Relaxed crystal structures

RuWO6 (P4/m), relaxed in r2SCAN+rVV10:
{"group": "P4/m", "cell": {"a": 5.184, "c": 3.748}, "sites": [["Ru", "1a", 0, 0, 0], ["W", "1c", 0.5, 0.5, 0], ["O", "1b", 0, 0, 0.5], ["O", "1d", 0.5, 0.5, 0.5], ["O", "4j", 0.1905, 0.3074, 0]]}

RuWO6 (R-3), relaxed in r2SCAN+rVV10:
{"group": "R-3", "cell": {"a": 5.079, "c": 12.992}, "sites": [["Ru", "3a", 0, 0, 0], ["W", "3b", 0, 0, 0.5], ["O", "18f", 0.5945, 0.0025, 0.2503]]}

RuWO6 (C2/m), relaxed in r2SCAN+rVV10:
{"group": "C2/m", "cell": {"a": 7.287, "b": 7.566, "c": 10.316, "beta": 98.89}, "sites": [["W", "2a", 0, 0, 0], ["W", "2b", 0, 0.5, 0], ["Ru", "4i", 0.318, 0, 0.3102], ["O", "4i", 0.1105, 0, 0.1789], ["O", "4i", 0.4676, 0, 0.1788], ["O", "4i", 0.2381, 0, 0.9459], ["O", "4g", 0, 0.25, 0], ["O", "8j", 0.3366, 0.1972, 0.384]]}

RuWO6 (P21/c), relaxed in r2SCAN+rVV10:
{"group": "P2_1/c", "cell": {"a": 7.26, "b": 5.03, "c": 5.226, "beta": 90.65}, "sites": [["Ru", "2a", 0, 0, 0], ["W", "2b", 0.5, 0, 0], ["O", "4e", 0.048, 0.2135, 0.7179], ["O", "4e", 0.2507, 0.6019, 0.5165], ["O", "4e", 0.4468, 0.1918, 0.6957]]}

RuWO6 (P-1), relaxed in r2SCAN+rVV10:
{"group": "P-1", "cell": {"a": 7.409, "b": 4.688, "c": 5.325, "alpha": 90.12, "beta": 84.8, "gamma": 91.01}, "sites": [["Ru", "2i", 0.188, -0.0009, 0.8178], ["W", "2i", 0.2018, 0.5233, 0.3148], ["O", "2i", 0.0796, 0.6868, 0.6312], ["O", "2i", 0.0719, 0.8287, 0.1445], ["O", "2i", 0.2428, 0.3299, 0.0143], ["O", "2i", 0.2337, 0.2027, 0.5214], ["O", "2i", 0.3818, 0.8395, 0.8504], ["O", "2i", 0.4062, 0.6899, 0.3304]]}

RuWO6 (P2/m), relaxed in r2SCAN+rVV10:
{"group": "P2/m", "cell": {"a": 4.641, "b": 8.482, "c": 4.859, "beta": 90.04}, "sites": [["Ru", "2i", 0, 0.3239, 0], ["W", "2l", 0.5, 0.1796, 0.5], ["O", "4o", 0.2598, 0.3155, 0.3069], ["O", "4o", 0.7589, 0.1896, 0.1902], ["O", "2n", 0.8048, 0.5, 0.1463], ["O", "2m", 0.2932, 0, 0.3531]]}

RuWO6 (P2), relaxed in r2SCAN+rVV10:
{"group": "P2", "cell": {"a": 23, "b": 4.766, "c": 5.252, "beta": 89.43}, "sites": [["Ru", "2e", 0.0729, 0.007, 0.0287], ["Ru", "2e", 0.0722, 0.4957, 0.5412], ["Ru", "2e", 0.1794, 0.5084, 0.2035], ["W", "2e", 0.1968, 0.0095, 0.7012], ["W", "2e", 0.3643, 0.0168, 0.7509], ["W", "2e", 0.3312, 0.5033, 0.2517], ["O", "1a", 0, 0.8389, 0], ["O", "1b", 0, 0.6671, 0.5], ["O", "2e", 0.0513, 0.3227, 0.8394], ["O", "2e", 0.0546, 0.1901, 0.3319], ["O", "2e", 0.1029, 0.6739, 0.214], ["O", "2e", 0.1037, 0.8317, 0.714], ["O", "2e", 0.1551, 0.3271, 0.5352], ["O", "2e", 0.1555, 0.1775, 0.0148], ["O", "2e", 0.2058, 0.7019, 0.9017], ["O", "2e", 0.2057, 0.8238, 0.4023], ["O", "2e", 0.2665, 0.1537, 0.7327], ["O", "2e", 0.2614, 0.3639, 0.2331], ["O", "2e", 0.3303, 0.7179, 0.5425], ["O", "2e", 0.331, 0.815, 0.0459], ["O", "2e", 0.3695, 0.3253, 0.9661], ["O", "2e", 0.3703, 0.2239, 0.4476], ["O", "2e", 0.4329, 0.8904, 0.7664], ["O", "2e", 0.4471, 0.6461, 0.2662], ["O", "2e", 0.4807, 0.453, 0.2484]]}

RuWO6 (P2), relaxed in r2SCAN+rVV10:
{"group": "P2", "cell": {"a": 30.291, "b": 4.822, "c": 5.228, "beta": 88.68}, "sites": [["Ru", "2e", 0.0554, 0.0144, 0.0282], ["Ru", "2e", 0.0552, 0.499, 0.5362], ["Ru", "2e", 0.1368, 0.5197, 0.1879], ["Ru", "2e", 0.1435, 0.0034, 0.6887], ["W", "2e", 0.2686, 0.0103, 0.728], ["W", "2e", 0.2495, 0.5043, 0.234], ["W", "2e", 0.3979, 0.007, 0.7588], ["W", "2e", 0.3723, 0.5179, 0.2617], ["O", "1a", 0, 0.8491, 0], ["O", "1b", 0, 0.6645, 0.5], ["O", "2e", 0.0396, 0.3256, 0.8373], ["O", "2e", 0.0408, 0.1918, 0.3329], ["O", "2e", 0.0773, 0.6744, 0.2032], ["O", "2e", 0.0781, 0.8385, 0.7044], ["O", "2e", 0.1177, 0.3377, 0.5196], ["O", "2e", 0.1177, 0.1762, 0.0137], ["O", "2e", 0.1538, 0.6902, 0.8887], ["O", "2e", 0.1553, 0.8203, 0.3847], ["O", "2e", 0.1985, 0.14, 0.7145], ["O", "2e", 0.1964, 0.3576, 0.2134], ["O", "2e", 0.2441, 0.7, 0.5326], ["O", "2e", 0.2442, 0.8077, 0.0261], ["O", "2e", 0.2745, 0.3148, 0.9322], ["O", "2e", 0.2749, 0.1994, 0.4206], ["O", "2e", 0.3225, 0.8846, 0.7453], ["O", "2e", 0.3187, 0.6388, 0.2485], ["O", "2e", 0.373, 0.307, 0.5549], ["O", "2e", 0.3734, 0.2074, 0.0566], ["O", "2e", 0.4003, 0.698, 0.971], ["O", "2e", 0.4008, 0.8011, 0.4538], ["O", "2e", 0.4507, 0.1205, 0.7694], ["O", "2e", 0.4606, 0.3869, 0.2686], ["O", "2e", 0.486, 0.5782, 0.2494]]}

RuWO6 (P-1), relaxed in r2SCAN+rVV10:
{"group": "P-1", "cell": {"a": 4.968, "b": 7.417, "c": 10.371, "alpha": 87.03, "beta": 90, "gamma": 89.96}, "sites": [["Ru", "2i", 0.2484, 0.2192, 0.37], ["Ru", "2i", 0.2504, 0.2247, 0.8703], ["W", "2i", 0.2411, 0.7227, 0.8801], ["W", "2i", 0.2462, 0.7129, 0.3826], ["O", "2i", 0.0461, 0.1932, 0.0263], ["O", "2i", 0.055, 0.1972, 0.5259], ["O", "2i", 0.0552, 0.8064, 0.2252], ["O", "2i", 0.0687, 0.8153, 0.7231], ["O", "2i", 0.1354, 0.4876, 0.3753], ["O", "2i", 0.1437, 0.4942, 0.8722], ["O", "2i", 0.3562, 0.9962, 0.3746], ["O", "2i", 0.363, 0.9999, 0.8722], ["O", "2i", 0.4316, 0.2945, 0.2228], ["O", "2i", 0.4461, 0.7007, 0.5302], ["O", "2i", 0.4491, 0.2972, 0.7209], ["O", "2i", 0.4566, 0.6999, 0.0258]]}

RuO3 (Pnma), relaxed in r2SCAN+rVV10:
{"group": "Pnma", "cell": {"a": 5.082, "b": 7.046, "c": 4.832}, "sites": [["Ru", "4a", 0, 0, 0], ["O", "4c", 0.0308, 0.25, 0.1318], ["O", "8d", 0.1823, 0.0657, 0.6731]]}

RuWO6 (P21), relaxed in r2SCAN+rVV10:
{"group": "P2_1", "cell": {"a": 5.221, "b": 4.832, "c": 23.502, "beta": 95.42}, "sites": [["Ru", "2a", 0.1095, 0.0108, 0.0516], ["Ru", "2a", 0.2653, 0.0466, 0.1927], ["Ru", "2a", 0.392, 1, 0.9395], ["W", "2a", 0.2809, -0.0036, 0.6805], ["W", "2a", 0.2578, -0.01, 0.5152], ["W", "2a", 0.2325, 0.0008, 0.352], ["O", "2a", 0.0893, 0.3365, 0.1915], ["O", "2a", 0.0676, 0.6906, 0.6841], ["O", "2a", 0.0254, 0.6949, 0.353], ["O", "2a", -0.0494, 0.7931, 0.4815], ["O", "2a", 0.2133, 0.8497, 0.2507], ["O", "2a", 0.0862, 0.1676, 0.9739], ["O", "2a", 0.1734, 0.8539, 0.1311], ["O", "2a", 0.1837, 0.6851, 0.9264], ["O", "2a", 0.4707, 0.294, 0.6465], ["O", "2a", 0.2417, 0.1201, 0.4214], ["O", "2a", 0.4153, 0.2881, 0.3145], ["O", "2a", 0.3156, 0.3131, 0.0766], ["O", "2a", 0.3199, 0.162, 0.8755], ["O", "2a", 0.4149, 0.8213, 0.0251], ["O", "2a", 0.2654, 0.8693, 0.5848], ["O", "2a", 0.4386, 0.6862, 0.4813], ["O", "2a", 0.7072, 0.6205, 0.2518], ["O", "2a", 0.4218, 0.6264, 0.8067]]}
